Relaxed structures from a DFT study of interstitial O in a stack of amorphous Al2O3 between TiN(001) electrodes

They can include metastable forms and reference structures, such as a clean host or a free molecule. Learned potentials proposed many of the starting structures, and made any amorphous part.

A periodic cell (Al68N65O103Ti65), relaxed in r2SCAN:
301
Lattice="10.79 0 0 0 10.79 0 0.0712 -0.8978 25.9764" pbc="T T T"
N 6.675 0.217 0.018
Ti 8.696 0.614 0.033
Ti 2.069 1.43 0.048
Ti 5.508 6.488 0.028
N 7.477 6.897 0.037
Ti 9.495 7.31 0.005
Ti 2.902 8.157 0.044
N 9.121 9.337 0.002
Ti 7.116 8.974 0.096
Ti 0.347 9.688 0.077
Ti 4.642 10.629 0.055
N 1.249 5.614 1.94
Ti 4.16 1.899 2.023
N 10.373 3.124 2.035
Ti 1.667 3.528 1.981
N 3.742 3.964 2.005
Ti 9.938 5.179 2.026
Ti 3.34 6.031 1.956
N 2.917 8.113 2.045
Ti 5.001 8.545 2.049
Ti 2.501 10.192 2.04
Ti 6.657 0.238 2.119
N 8.724 0.637 2.116
Ti 10.787 1.065 2.068
N 2.08 1.47 2.062
N 6.231 2.305 2.054
Ti 8.297 2.711 2.103
Ti 5.816 4.38 2.072
N 7.879 4.784 2.073
N 5.406 6.457 2.074
Ti 7.469 6.861 2.115
N 9.547 7.272 2.082
Ti 0.837 7.693 2.058
N 7.066 8.947 2.103
Ti 9.137 9.347 2.135
N 0.424 9.769 2.103
N 4.578 10.612 2.078
Ti 1.26 5.588 3.96
Ti 2.085 1.478 4.134
N 1.665 3.526 4.125
N 9.953 5.193 4.139
Ti 2.933 8.11 4.097
N 6.656 0.235 4.219
Ti 8.733 0.653 4.231
N 10.797 1.059 4.189
N 4.16 1.897 4.174
Ti 6.229 2.304 4.204
N 8.307 2.716 4.193
Ti 10.382 3.138 4.17
Ti 3.728 3.971 4.168
N 5.809 4.378 4.173
Ti 7.877 4.782 4.193
N 3.315 6.03 4.174
Ti 5.377 6.452 4.168
N 7.472 6.866 4.224
Ti 9.557 7.253 4.203
N 0.836 7.679 4.171
N 5.001 8.532 4.155
Ti 7.075 8.948 4.226
N 9.143 9.356 4.243
Ti 0.43 9.78 4.175
N 2.502 10.196 4.153
Ti 4.569 10.61 4.187
O 1.153 5.408 5.908
N 2.989 8.229 6.142
Ti 0.845 7.752 6.205
N 4.579 -0.183 6.278
Ti 6.656 0.216 6.325
N 8.734 0.639 6.345
Ti 0.024 1.038 6.323
N 2.086 1.461 6.267
Ti 4.14 1.901 6.306
N 6.238 2.303 6.286
Ti 8.329 2.717 6.302
N 10.394 3.13 6.311
Ti 1.689 3.492 6.308
N 3.722 4 6.273
Ti 5.799 4.385 6.284
N 7.9 4.802 6.298
Ti 9.936 5.22 6.26
N 5.372 6.452 6.315
Ti 7.516 6.899 6.335
N 9.596 7.275 6.348
Ti 4.978 8.507 6.28
N 7.059 8.945 6.317
N 0.429 9.759 6.317
Ti 2.497 10.195 6.285
Ti 3.253 6.078 6.38
Ti 9.149 9.338 6.356
N 1.849 6.802 7.509
Ti 4.495 -0.254 8.302
Ti 2.016 1.402 8.329
Ti 6.33 2.363 8.307
Ti 3.802 3.929 8.308
Ti 7.911 4.743 8.336
Ti 8.816 0.718 8.391
Ti 10.346 3.194 8.395
N 5.86 4.356 8.403
N 10.025 5.252 8.367
Ti 5.412 6.471 8.36
Ti 9.58 7.237 8.443
N 4.97 8.525 8.393
Ti 7.012 8.949 8.35
Ti 0.435 9.733 8.399
N 2.468 10.161 8.435
N 6.642 0.233 8.511
N 0.023 1.045 8.477
N 4.168 1.874 8.479
N 8.34 2.732 8.474
N 1.684 3.579 8.526
Ti 2.899 8.1 8.481
N 7.477 6.873 8.61
N 9.121 9.357 8.608
Ti 1.17 5.731 8.835
N 3.566 5.92 8.807
N 0.602 7.65 9.297
Al 6.608 0.254 10.425
O 2.204 1.576 10.443
Al 4.201 1.882 10.439
O 4.681 -0.022 10.463
O 6.13 2.207 10.469
Al 1.673 3.49 10.485
O 10.622 3.598 10.518
O 3.68 3.718 10.5
Al 7.366 6.784 10.547
O 7.081 9.058 10.536
O 8.539 0.382 10.6
O 7.895 4.953 10.622
Al 3.789 5.568 10.612
O 2.893 8.303 10.6
Al 9.05 9.339 10.604
O 5.532 6.366 10.687
O 1.792 5.453 10.81
O 0.197 9.726 10.783
O 9.116 7.446 10.887
Al 1.146 8.183 10.93
Al 1.188 0.341 11.255
Al 6.849 3.616 11.322
Al 3.824 9.518 11.438
Al 9.379 4.33 11.481
O 8.359 2.895 11.99
O 10.696 1.195 12.115
Al 8.876 1.188 12.161
O 6.675 0.132 12.254
O 4.374 1.835 12.279
O 1.702 3.306 12.274
O 2.446 10.354 12.291
O 3.673 6 12.366
Al 6.825 9.075 12.367
Al 1.922 5.88 12.547
O 7.167 7.16 12.47
O 5.04 8.728 12.499
O 6.006 4.565 12.597
Al 5.423 6.467 12.582
O 1.06 7.523 12.642
O 8.689 9.204 12.589
Al 9.005 7.271 12.802
O 9.711 5.494 12.855
Al 3.124 2.687 13.048
Al 0.59 2.303 13.242
Al 5.562 0.964 13.298
O 8.879 0.662 13.897
O 2.035 1.604 13.975
O 1.467 5.018 13.981
Al 5.717 3.708 14.094
Al 2.66 -0.164 14.175
O 4.479 -0.048 14.204
O 6.413 2.172 14.159
O 10.097 3.004 14.212
O 3.919 3.643 14.279
O 5.192 7.034 14.33
Al 1.312 8.275 14.293
O 2.97 8.776 14.387
Al 4.775 8.844 14.422
Al 8.589 9.711 14.397
Al 10.577 4.738 14.465
O 9.25 7.97 14.603
O 6.762 9.454 14.552
O 0.763 9.952 14.7
Al 9.078 1.725 15.299
O 6.25 4.766 15.407
Al 2.63 4.069 15.468
O 0.837 7.121 15.52
O 9.38 5.464 15.558
Al 4.92 5.969 15.642
O 3.195 5.666 15.916
O 2.651 0.425 16.037
O 0.934 4.006 16.049
Al 9.918 7.132 16.131
O 8.386 -0.122 16.177
Al 0.924 0.08 16.18
Al 7.916 4.73 16.206
O 8.1 2.902 16.322
O 4.896 9.086 16.323
Al 6.43 10.094 16.281
O 10.565 1.452 16.363
O 5.799 1.013 16.659
Al 4.008 1.306 16.752
O 3.46 3.035 16.849
Al 1.796 6.225 16.919
O 9.853 8.595 17.245
Al 0.358 2.902 17.263
O 5.14 6.538 17.26
Al 6.799 2.26 17.441
Al 4.173 8.023 17.548
O 7.733 5.747 17.569
O 2.418 7.813 17.609
O 1.017 -0.598 17.826
O 0.173 6.536 17.751
Al 8.771 9.877 17.786
O 7.048 9.422 17.867
O 5.989 3.669 18.125
Al 0.721 8.387 18.113
Al 6.179 5.467 18.225
O 1.937 4.959 18.275
O 3.827 0.732 18.392
O 1.525 2.204 18.393
O 10.065 3.777 18.368
Al 2.848 3.48 18.577
Al 2.077 0.544 18.658
O 7.903 1.479 18.701
Al 0.213 5.273 19.081
O 4.737 8.103 19.214
Al 8.923 2.828 19.34
Al 6.293 8.88 19.375
O 9.267 9.941 19.522
O 5.461 5.508 19.829
O 0.467 8.305 19.87
O 5.725 1.901 20.042
O 9.635 6.166 20.014
O 3.739 3.317 20.085
Al 5.694 3.676 20.136
O 7.751 3.871 20.109
O 5.756 -0.483 20.189
Al 4.318 0.722 20.191
Al 6.983 0.779 20.191
O 7.532 7.973 20.175
Al 9.424 8.005 20.235
O 2.473 0.218 20.26
O 10.021 1.935 20.403
Al 4.492 6.835 20.52
O 0.91 4.464 20.586
O 2.766 6.716 20.675
Al 9.655 0.24 20.917
Al 8.643 5.106 21.024
Al 1.708 8.029 21.13
Al 0.203 3.052 21.475
O 7.985 0.368 21.564
Al 2.02 0.367 21.95
Al 1.65 5.409 21.918
O 5.357 7.554 21.873
O 0.174 0.023 22.002
O 3.993 1.1 21.958
O 1.735 2.304 22.013
Al 3.773 3.085 22.004
O 5.567 3.679 21.962
O 9.652 4.077 22.034
O 7.483 5.894 22.045
Al 7.273 7.673 21.968
O 9.157 8.187 21.992
O 2.384 9.31 22.073
O 0.821 6.936 22.218
O 3.229 4.822 22.42
Al 6.604 4.652 23.037
Al 10.345 7.659 23.207
Al 7.407 -0.213 23.258
O 6.839 8.815 23.327
O 0.948 4.394 23.518
Al 5.069 8.15 23.594
O 1.992 0.353 23.829
Al 4.427 0.875 23.754
O 6.214 0.964 23.8
O 3.569 2.637 23.816
Al 9.781 4.477 23.808
O 3.308 7.389 23.822
Al 10.727 0.113 23.854
O 10.677 2.005 23.888
Al 1.628 2.629 23.877
Al 3.736 5.624 23.885
O 5.487 5.688 23.915
Al 2.465 9.193 23.872
O 4.298 9.775 23.875
O 8.97 -0.237 23.989
O 7.968 4.021 23.954
O 9.641 6.275 23.97
O 0.509 8.979 23.968
N 3.386 5.158 25.67
N 4.238 0.969 25.798
N 1.729 2.639 25.813
N 10.012 4.281 25.782
N 5.136 7.706 25.758
N 10.859 0.135 25.896
Ti 6.371 1.393 25.925
Ti 10.336 2.194 25.946
Ti 3.908 3.046 25.912
N 5.885 3.48 25.902
Ti 7.892 3.862 25.93
Ti 1.271 4.787 25.939
N 0.905 6.801 25.925
N 2.543 9.269 25.857
N 8.364 1.805 25.971

A periodic cell (Al68N65O103Ti65), relaxed in r2SCAN:
301
Lattice="10.79 0 0 0 10.79 0 0.0712 -0.8978 25.9764" pbc="T T T"
N 6.677 0.221 0.034
Ti 2.064 1.411 0.049
N 8.297 2.71 0.009
Ti 5.499 6.5 0.045
Ti 9.497 7.33 0.015
N 9.12 9.348 0.026
Ti 8.702 0.627 0.058
N 7.475 6.91 0.053
Ti 2.892 8.157 0.073
Ti 7.119 8.986 0.119
Ti 0.353 9.69 0.104
Ti 4.636 10.62 0.079
Ti 4.159 1.896 2.027
Ti 1.678 3.511 1.968
N 3.756 3.964 1.991
Ti 9.906 5.195 2.025
N 1.25 5.626 1.97
Ti 3.351 6.032 1.958
Ti 6.652 0.242 2.136
N 8.727 0.651 2.142
Ti 0.012 1.083 2.092
N 2.094 1.453 2.059
N 6.236 2.309 2.07
Ti 8.309 2.721 2.126
N 10.378 3.141 2.075
Ti 5.824 4.387 2.066
N 7.867 4.794 2.075
N 5.409 6.459 2.096
Ti 7.47 6.882 2.126
N 9.541 7.296 2.103
Ti 0.822 7.708 2.089
N 2.913 8.106 2.101
Ti 4.998 8.536 2.083
N 7.061 8.958 2.126
N 0.423 9.781 2.141
Ti 2.51 10.176 2.062
N 4.582 10.608 2.105
Ti 9.13 9.364 2.161
N 1.842 3.42 3.944
N 9.766 5.308 4.032
Ti 1.315 5.665 3.951
Ti 2.095 1.454 4.139
N 6.655 0.24 4.243
N 0.012 1.093 4.224
N 4.172 1.881 4.188
Ti 6.228 2.295 4.227
N 8.345 2.738 4.225
Ti 10.434 3.206 4.229
Ti 3.75 3.954 4.179
N 5.806 4.379 4.192
Ti 7.853 4.789 4.208
N 3.301 6.027 4.195
Ti 5.362 6.458 4.192
N 7.455 6.882 4.239
Ti 2.906 8.112 4.213
N 4.987 8.529 4.195
Ti 0.435 9.749 4.236
N 2.499 10.181 4.203
Ti 4.565 10.601 4.201
Ti 8.744 0.671 4.257
Ti 9.556 7.281 4.259
N 0.839 7.668 4.252
Ti 7.061 8.967 4.25
N 9.135 9.368 4.272
O 0.586 4.549 5.292
N 4.565 -0.183 6.306
N 2.078 1.496 6.312
Ti 4.143 1.918 6.335
N 6.228 2.304 6.305
Ti 8.293 2.712 6.346
N 3.711 3.969 6.288
Ti 5.77 4.379 6.316
N 7.91 4.807 6.336
N 5.406 6.457 6.325
N 2.92 8.117 6.345
Ti 4.986 8.522 6.314
N 7.06 8.946 6.338
N 0.422 9.774 6.349
Ti 2.495 10.189 6.339
Ti 6.644 0.215 6.351
N 8.718 0.637 6.374
Ti 10.794 1.03 6.374
Ti 9.976 5.235 6.368
Ti 3.363 6.035 6.408
Ti 7.475 6.888 6.365
N 9.558 7.263 6.378
Ti 0.833 7.732 6.389
Ti 9.138 9.343 6.387
N 10.3 3.014 6.507
Ti 1.683 3.541 6.463
N 1.394 5.84 6.808
Ti 4.499 -0.236 8.335
Ti 6.29 2.358 8.333
Ti 3.831 3.961 8.341
Ti 8.787 0.689 8.421
Ti 2.012 1.363 8.362
Ti 7.875 4.74 8.372
N 9.926 5.228 8.44
Ti 5.432 6.467 8.374
Ti 9.533 7.253 8.418
Ti 2.992 8.189 8.426
N 4.988 8.536 8.435
Ti 6.965 8.942 8.365
Ti 0.45 9.764 8.403
N 6.634 0.229 8.54
N 4.153 1.887 8.517
N 8.291 2.71 8.527
Ti 10.268 3.131 8.49
N 1.656 3.548 8.548
N 5.831 4.372 8.453
N 2.479 10.186 8.488
N 10.789 1.035 8.554
Ti 1.145 5.664 8.596
N 7.467 6.878 8.623
N 9.123 9.343 8.616
N 3.41 6.029 8.66
N 0.802 7.698 8.798
Al 6.594 0.256 10.439
O 4.672 -0.038 10.487
O 2.199 1.566 10.487
Al 4.177 1.884 10.451
O 6.101 2.213 10.491
Al 1.658 3.406 10.454
O 3.554 3.846 10.483
Al 3.642 5.778 10.537
Al 7.356 6.834 10.549
O 7.117 8.973 10.548
O 8.53 0.348 10.611
O 10.63 3.594 10.562
O 7.875 4.981 10.641
O 5.466 6.41 10.648
O 2.897 8.218 10.572
Al 9.081 9.312 10.605
Al 1.133 7.852 10.73
O 0.254 9.55 10.694
O 1.634 5.857 10.779
O 9.24 7.424 10.857
Al 1.191 0.217 11.209
Al 6.834 3.63 11.319
Al 3.804 9.457 11.418
Al 9.366 4.348 11.485
O 8.354 2.892 11.966
O 10.712 1.132 12.058
Al 8.887 1.186 12.145
O 6.658 0.105 12.248
O 4.357 1.889 12.27
O 1.684 3.421 12.252
O 3.619 6.009 12.341
O 2.462 10.321 12.266
O 7.195 7.137 12.44
Al 6.833 9.05 12.385
Al 5.387 6.459 12.546
O 5.04 8.684 12.477
O 5.98 4.578 12.584
Al 1.87 5.914 12.574
O 0.989 7.541 12.643
O 8.713 9.183 12.575
Al 9.066 7.267 12.793
O 9.723 5.481 12.862
Al 3.113 2.77 13.021
Al 0.593 2.296 13.151
Al 5.544 0.975 13.264
O 8.881 0.656 13.875
O 2.042 1.624 13.885
O 1.473 5.046 14.023
Al 2.664 -0.146 14.129
O 6.403 2.178 14.125
Al 5.713 3.718 14.085
O 4.484 -0.061 14.163
O 10.116 2.977 14.166
O 3.916 3.67 14.288
O 5.178 7.018 14.307
Al 1.288 8.302 14.263
O 2.956 8.786 14.372
Al 4.755 8.832 14.399
Al 8.606 9.703 14.384
Al 10.589 4.705 14.477
O 6.777 9.432 14.522
O 9.266 7.968 14.602
O 0.756 9.984 14.676
Al 9.092 1.717 15.278
O 6.259 4.766 15.401
Al 2.623 4.085 15.48
O 0.854 7.168 15.537
O 9.398 5.459 15.558
Al 4.925 5.967 15.634
O 3.199 5.676 15.937
O 2.657 0.469 15.989
O 0.923 3.975 16.042
Al 9.934 7.137 16.129
O 8.382 -0.125 16.157
Al 0.94 0.094 16.162
Al 7.926 4.73 16.196
O 8.109 2.898 16.297
O 4.898 9.084 16.298
Al 6.432 10.091 16.253
O 10.561 1.446 16.364
O 5.798 1.017 16.64
Al 4.008 1.322 16.748
O 3.462 3.05 16.858
Al 1.806 6.255 16.925
O 5.162 6.546 17.248
O 9.856 8.605 17.246
Al 0.351 2.893 17.271
Al 6.807 2.26 17.422
Al 4.187 8.027 17.539
O 7.745 5.74 17.565
O 2.432 7.826 17.627
O 1.04 -0.59 17.806
O 0.177 6.546 17.752
Al 8.769 9.885 17.777
O 7.046 9.428 17.852
O 6.003 3.666 18.12
Al 0.726 8.402 18.108
Al 6.189 5.466 18.218
O 1.931 4.965 18.269
O 3.825 0.734 18.385
O 1.524 2.207 18.4
O 10.063 3.779 18.372
Al 2.846 3.49 18.582
Al 2.078 0.55 18.664
O 7.901 1.487 18.697
Al 0.215 5.278 19.079
O 4.747 8.106 19.206
Al 8.918 2.834 19.344
Al 6.299 8.888 19.365
O 9.267 9.955 19.516
O 5.464 5.511 19.821
O 0.471 8.319 19.867
O 9.639 6.171 20.016
O 5.726 1.908 20.056
O 3.74 3.323 20.09
Al 5.699 3.683 20.142
O 7.753 3.878 20.12
O 5.758 -0.476 20.18
Al 4.32 0.729 20.195
Al 6.985 0.785 20.195
O 7.538 7.983 20.172
Al 9.429 8.012 20.232
O 2.476 0.224 20.265
O 10.016 1.941 20.408
Al 4.498 6.842 20.515
O 0.915 4.47 20.588
O 2.771 6.722 20.677
Al 9.655 0.243 20.923
Al 8.649 5.113 21.032
Al 1.711 8.035 21.129
Al 0.204 3.056 21.475
O 7.984 0.368 21.569
Al 1.652 5.415 21.925
O 5.359 7.564 21.869
O 0.174 0.029 22.01
Al 2.023 0.37 21.959
O 3.993 1.101 21.965
O 1.732 2.311 22.023
Al 3.779 3.091 22.013
O 5.568 3.695 21.969
O 9.662 4.089 22.044
O 7.486 5.906 22.047
Al 7.275 7.685 21.966
O 9.161 8.198 21.989
O 2.384 9.312 22.08
O 0.822 6.944 22.216
O 3.23 4.828 22.432
Al 6.603 4.673 23.046
Al 10.348 7.671 23.209
Al 7.41 -0.212 23.271
O 6.841 8.815 23.334
O 0.954 4.409 23.539
Al 5.072 8.147 23.597
O 1.994 0.351 23.837
Al 4.429 0.871 23.765
O 6.216 0.962 23.81
O 3.573 2.639 23.82
Al 9.784 4.492 23.821
O 3.306 7.394 23.841
Al 10.728 0.116 23.866
O 10.68 2.009 23.904
Al 1.628 2.638 23.888
Al 3.735 5.632 23.898
O 5.488 5.721 23.919
Al 2.466 9.189 23.881
O 4.3 9.77 23.885
O 8.972 -0.235 24.003
O 7.969 4.039 23.957
O 9.647 6.292 23.979
O 0.511 8.981 23.984
N 3.391 5.163 25.684
N 4.239 0.965 25.809
N 1.734 2.641 25.816
N 10.014 4.293 25.79
N 5.134 7.707 25.793
N 0.071 0.139 25.913
Ti 6.379 1.393 25.941
Ti 3.928 3.049 25.907
N 5.888 3.483 25.894
Ti 7.883 3.865 25.933
Ti 1.276 4.809 25.949
N 2.542 9.268 25.874
Ti 10.334 2.2 25.957
N 0.903 6.809 25.953

A periodic cell (Al68N65O103Ti65), relaxed in r2SCAN:
301
Lattice="10.79 0 0 0 10.79 0 0.0712 -0.8978 25.9764" pbc="T T T"
N 6.683 0.226 0.026
N 8.297 2.715 0.017
Ti 10.274 3.108 0.004
Ti 5.518 6.479 0.041
Ti 9.515 7.32 0.037
N 9.126 9.349 0.013
Ti 8.706 0.616 0.054
Ti 2.065 1.427 0.07
N 7.482 6.906 0.059
Ti 2.878 8.164 0.065
Ti 7.135 8.983 0.094
Ti 0.353 9.698 0.102
Ti 4.646 10.648 0.062
Ti 4.151 1.899 2.024
Ti 1.647 3.55 2.016
N 3.738 3.951 1.998
N 1.228 5.612 2.019
Ti 3.315 6 1.968
Ti 6.664 0.254 2.124
N 8.735 0.652 2.136
Ti 0.006 1.081 2.096
N 2.078 1.479 2.091
N 6.232 2.317 2.07
Ti 8.309 2.721 2.12
N 10.37 3.136 2.073
Ti 5.819 4.386 2.078
N 7.88 4.796 2.096
Ti 9.944 5.187 2.068
N 5.406 6.464 2.094
Ti 7.479 6.883 2.132
N 9.552 7.281 2.127
Ti 0.835 7.673 2.091
N 2.913 8.116 2.084
Ti 5.015 8.57 2.052
N 7.084 8.966 2.096
N 0.433 9.774 2.139
Ti 2.501 10.198 2.062
N 4.579 10.632 2.084
Ti 9.152 9.365 2.152
N 3.189 5.825 3.937
N 5.128 8.725 4.04
Ti 5.399 6.444 4.144
Ti 2.874 8.145 4.089
Ti 4.572 -0.143 4.196
N 6.667 0.26 4.237
Ti 8.751 0.662 4.248
N 10.799 1.069 4.219
Ti 2.067 1.47 4.181
N 4.158 1.897 4.195
Ti 6.25 2.325 4.217
N 8.308 2.727 4.219
Ti 10.364 3.139 4.193
N 1.648 3.533 4.182
Ti 3.733 3.938 4.17
N 5.804 4.408 4.2
Ti 7.889 4.795 4.239
N 9.96 5.208 4.198
Ti 1.246 5.609 4.17
N 7.46 6.874 4.247
N 0.858 7.696 4.249
Ti 0.424 9.778 4.245
N 2.506 10.175 4.207
Ti 9.564 7.285 4.252
Ti 7.092 8.972 4.252
N 9.147 9.373 4.271
O 4.077 7.258 5.265
N 4.574 -0.192 6.318
N 2.077 1.486 6.308
Ti 4.149 1.913 6.349
N 6.24 2.308 6.309
Ti 8.317 2.714 6.336
N 10.389 3.153 6.347
Ti 1.676 3.573 6.338
N 3.729 3.983 6.286
Ti 5.796 4.359 6.319
N 7.913 4.796 6.338
Ti 10.01 5.224 6.325
N 1.275 5.639 6.33
Ti 4.968 8.548 6.337
N 7.036 8.95 6.348
Ti 6.65 0.22 6.355
N 8.726 0.651 6.367
Ti 10.799 1.081 6.35
Ti 7.529 6.901 6.371
N 9.558 7.29 6.362
Ti 0.797 7.698 6.397
Ti 9.139 9.374 6.389
N 0.41 9.793 6.363
Ti 2.482 10.215 6.361
Ti 3.309 6 6.468
N 5.589 6.346 6.532
N 2.717 8.239 6.633
Ti 6.314 2.37 8.333
Ti 3.831 3.929 8.337
Ti 4.482 -0.214 8.36
Ti 8.804 0.723 8.413
Ti 1.999 1.452 8.353
Ti 10.308 3.182 8.438
Ti 7.922 4.749 8.361
N 9.972 5.238 8.425
Ti 1.208 5.661 8.394
Ti 5.431 6.433 8.42
Ti 9.569 7.24 8.397
N 4.993 8.547 8.439
Ti 6.998 8.94 8.379
Ti 0.441 9.814 8.402
N 10.79 1.085 8.517
N 4.162 1.893 8.521
N 8.324 2.728 8.51
N 1.661 3.583 8.521
N 5.85 4.355 8.467
Ti 2.954 8.213 8.526
N 2.46 10.241 8.522
N 6.645 0.236 8.558
N 3.371 6.029 8.622
N 7.491 6.866 8.648
N 9.134 9.359 8.611
N 0.802 7.695 8.737
Al 6.573 0.36 10.441
O 4.655 -0.051 10.493
O 2.199 1.616 10.474
Al 4.129 1.902 10.453
O 6.098 2.225 10.5
Al 1.629 3.568 10.457
O 10.598 3.568 10.532
O 3.567 3.856 10.469
Al 3.576 5.768 10.531
Al 7.252 6.822 10.541
O 7.217 8.814 10.542
O 8.511 0.355 10.619
O 7.881 5.006 10.65
O 2.764 8.173 10.622
Al 9.12 9.335 10.601
O 0.262 9.645 10.65
O 5.428 6.4 10.655
Al 0.888 7.849 10.729
O 1.619 5.681 10.759
O 9.65 7.503 10.906
Al 1.223 0.266 11.195
Al 6.833 3.648 11.322
Al 3.767 9.413 11.413
Al 9.37 4.346 11.477
O 8.349 2.9 11.964
O 10.723 1.142 12.062
Al 8.915 1.204 12.14
O 6.625 0.054 12.219
O 4.349 1.89 12.265
O 1.676 3.42 12.259
O 3.59 6.01 12.334
O 2.466 10.335 12.261
O 7.268 7.103 12.406
O 5.053 8.623 12.44
Al 6.857 9.013 12.351
O 5.967 4.584 12.583
Al 1.841 5.888 12.563
Al 5.356 6.458 12.551
O 8.725 9.184 12.566
O 0.957 7.505 12.664
Al 9.171 7.275 12.776
O 9.758 5.459 12.858
Al 3.108 2.77 13.022
Al 5.537 0.955 13.242
Al 0.599 2.296 13.163
O 8.874 0.652 13.864
O 2.047 1.621 13.892
O 1.482 5.036 14.038
Al 2.667 -0.159 14.121
O 4.49 -0.088 14.142
O 6.4 2.162 14.095
Al 5.712 3.706 14.08
O 10.115 2.965 14.175
O 3.917 3.668 14.288
O 5.193 7.004 14.306
Al 1.301 8.284 14.264
O 2.97 8.766 14.346
Al 4.769 8.82 14.393
Al 8.605 9.695 14.368
Al 10.594 4.692 14.485
O 6.78 9.415 14.521
O 9.302 7.975 14.592
O 0.782 9.975 14.673
Al 9.091 1.698 15.282
O 6.263 4.75 15.399
Al 2.618 4.088 15.474
O 0.87 7.163 15.549
O 9.402 5.461 15.555
Al 4.932 5.954 15.637
O 3.207 5.672 15.945
O 2.673 0.457 15.985
O 0.92 3.966 16.048
Al 9.946 7.138 16.127
O 8.384 -0.122 16.151
Al 0.955 0.086 16.16
Al 7.932 4.724 16.193
Al 6.434 10.086 16.249
O 8.11 2.889 16.294
O 4.902 9.075 16.294
O 10.567 1.432 16.365
O 5.799 1.014 16.634
Al 4.011 1.323 16.751
O 3.461 3.048 16.857
Al 1.815 6.253 16.936
O 5.173 6.541 17.248
O 9.862 8.605 17.243
Al 0.349 2.882 17.273
Al 6.808 2.257 17.421
Al 4.194 8.021 17.54
O 7.75 5.727 17.566
O 2.44 7.823 17.636
O 1.05 -0.595 17.805
O 0.181 6.546 17.758
O 7.05 9.426 17.849
Al 8.774 9.885 17.773
O 6.003 3.66 18.124
Al 0.731 8.399 18.112
Al 6.194 5.459 18.222
O 1.932 4.961 18.274
O 3.829 0.735 18.388
O 1.525 2.202 18.402
O 10.063 3.774 18.372
Al 2.847 3.486 18.58
Al 2.082 0.547 18.667
O 7.901 1.485 18.696
Al 0.214 5.274 19.08
O 4.755 8.101 19.208
Al 8.917 2.834 19.345
Al 6.305 8.887 19.364
O 9.267 9.956 19.515
O 5.466 5.509 19.825
O 0.471 8.32 19.871
O 9.639 6.169 20.019
O 5.728 1.905 20.061
O 3.74 3.319 20.09
Al 5.697 3.679 20.145
O 7.753 3.877 20.125
O 5.76 -0.479 20.178
Al 4.322 0.728 20.196
Al 6.987 0.782 20.194
O 7.539 7.981 20.177
Al 9.43 8.009 20.238
O 2.478 0.224 20.268
O 10.014 1.941 20.41
Al 4.502 6.841 20.522
O 0.911 4.469 20.592
O 2.773 6.726 20.681
Al 9.655 0.243 20.923
Al 8.649 5.112 21.038
Al 1.711 8.037 21.134
Al 0.201 3.054 21.477
O 7.985 0.367 21.569
Al 1.651 5.417 21.924
O 5.359 7.557 21.885
O 0.173 0.033 22.012
Al 2.022 0.374 21.961
O 3.992 1.105 21.966
O 1.731 2.314 22.026
Al 3.772 3.092 22.012
O 5.567 3.69 21.972
Al 7.274 7.683 21.973
O 9.162 8.193 21.995
O 9.662 4.088 22.052
O 7.486 5.902 22.056
O 2.381 9.316 22.084
O 0.821 6.944 22.221
O 3.227 4.828 22.428
Al 6.604 4.662 23.05
Al 10.347 7.667 23.218
Al 7.411 -0.206 23.273
O 6.845 8.82 23.336
O 0.955 4.41 23.553
Al 5.073 8.149 23.617
O 1.988 0.358 23.843
Al 4.43 0.879 23.761
O 6.216 0.971 23.81
O 3.566 2.641 23.823
Al 9.788 4.488 23.828
O 3.302 7.394 23.847
Al 10.73 0.127 23.869
O 10.679 2.016 23.909
Al 1.624 2.639 23.896
Al 3.728 5.628 23.899
O 5.482 5.694 23.929
Al 2.464 9.197 23.884
O 4.298 9.779 23.883
O 8.974 -0.224 24.004
O 7.973 4.037 23.971
O 9.651 6.287 23.991
O 0.511 8.982 23.988
N 3.373 5.16 25.68
N 4.239 0.972 25.809
N 1.728 2.645 25.838
N 10.017 4.29 25.813
N 5.151 7.722 25.761
N 0.071 0.144 25.92
Ti 6.378 1.418 25.942
Ti 3.903 3.034 25.915
N 5.889 3.487 25.903
Ti 7.891 3.879 25.947
N 2.543 9.277 25.876
Ti 1.262 4.797 25.959
N 0.901 6.805 25.962
